Relaxed point defects in RbNa2 (Fd-3m)

Each is one defect in a periodic cell, named by the atoms that it adds and removes. Nearby atoms may have rearranged, and its site needn't be the most stable one. Unless it was free, the lattice is the bulk crystal's, which may come from another functional.

Cu in place of one Rb atom (CuNa32Rb15, net moment 0.3 μB), relaxed in r2SCAN:
48
Lattice="-10.875 10.875 0 0 -10.875 -10.875 -10.875 0 10.875" pbc="T T T"
Na -5.412 -8.166 -8.166
Na -8.166 -5.41 -8.165
Rb -0.904 -7.193 -7.196
Rb -7.131 -0.964 -7.118
Na -2.741 -2.751 -5.452
Na -8.165 -8.165 -5.409
Na -5.439 -5.438 -5.438
Na -13.602 -2.716 -5.427
Na -10.907 -0.041 -5.448
Rb -9.462 -4.09 -4.09
Rb -14.974 1.421 -4.09
Na -2.741 -5.451 -2.751
Na -8.184 -0.01 -2.763
Na -10.882 2.696 -2.785
Na -13.6 -5.428 -2.714
Na -16.325 -2.692 -2.691
Na -5.45 -2.746 -2.747
Rb -12.284 -1.367 -1.365
Rb -6.814 4.067 -1.42
Rb -1.222 -1.223 -1.225
Rb -7.126 -7.111 -0.968
Na -2.792 2.723 -0.071
Na -8.168 8.093 -0.056
Na -10.898 -5.456 -0.034
Na -8.184 -2.761 -0.01
Na -5.461 -0.022 -0.023
Na -13.635 2.702 -0.015
Na -10.897 5.417 -0.026
Na -16.46 0.063 0.061
Rb -9.529 1.347 1.347
Rb -14.967 6.78 1.288
Rb -14.974 -4.09 1.42
Cu -19.167 2.397 2.379
Na -10.881 -2.784 2.696
Na -13.637 -0.014 2.702
Na -18.979 5.321 2.725
Na -10.939 8.101 2.723
Na -13.667 10.803 2.724
Na -16.319 2.764 2.761
Rb -6.813 -1.417 4.067
Rb -12.27 4.074 4.074
Na -18.981 2.727 5.31
Na -10.897 -0.026 5.417
Na -16.299 5.458 5.457
Rb -14.968 1.29 6.777
Rb -20.458 6.762 6.76
Na -8.168 -0.055 8.094
Na -10.936 2.722 8.101

Cu in place of one Na atom (CuNa31Rb16, net moment 0.3 μB), relaxed in r2SCAN:
48
Lattice="-10.875 10.875 0 0 -10.875 -10.875 -10.875 0 10.875" pbc="T T T"
Na -13.561 0.008 -8.157
Na -10.872 -2.687 -8.146
Rb -1.3 -6.782 -6.789
Rb -6.783 -1.324 -6.791
Na -5.426 -5.439 -5.442
Na -10.835 0.03 -5.444
Rb -9.568 -4.094 -4.091
Rb -14.956 1.317 -4.094
Na -10.895 -8.117 -2.715
Na -5.434 -2.701 -2.727
Na -19.023 0.02 -2.702
Na -8.159 -0.006 -2.735
Na -10.865 2.699 -2.735
Na -13.56 5.431 -2.728
Rb -6.776 4.139 -1.49
Rb -12.278 -1.428 -1.426
Rb -1.332 -1.329 -1.367
Rb -6.777 -6.778 -1.302
Na -13.578 -8.124 -0.029
Na -10.861 -5.433 -0.001
Na -19.022 -2.689 0.007
Na -8.149 -2.748 0.026
Na -16.298 -0.025 -0.036
Na -5.425 0.004 -0.011
Na -13.587 2.689 -0.008
Na -10.863 5.442 -0.01
Rb -14.952 -4.091 1.299
Rb -9.493 1.335 1.337
Rb -20.319 1.447 1.427
Rb -14.938 6.784 1.402
Na -10.832 -2.746 2.71
Na -13.582 -0.007 2.69
Na -5.419 2.71 2.701
Na -8.151 5.447 2.702
Na -16.263 2.812 2.827
Na -18.711 5.492 3.057
Rb -6.751 -1.491 4.137
Rb -12.287 4.088 4.068
Na -13.563 -2.707 5.432
Na -10.864 -0.002 5.436
Na -8.152 2.708 5.44
Na -13.729 8.045 5.392
Na -18.743 3.003 5.566
Cu -16.728 5.464 5.86
Rb -15.003 1.492 6.752
Rb -20.236 6.747 6.785
Na -13.922 5.391 7.866
Na -16.427 7.894 7.895
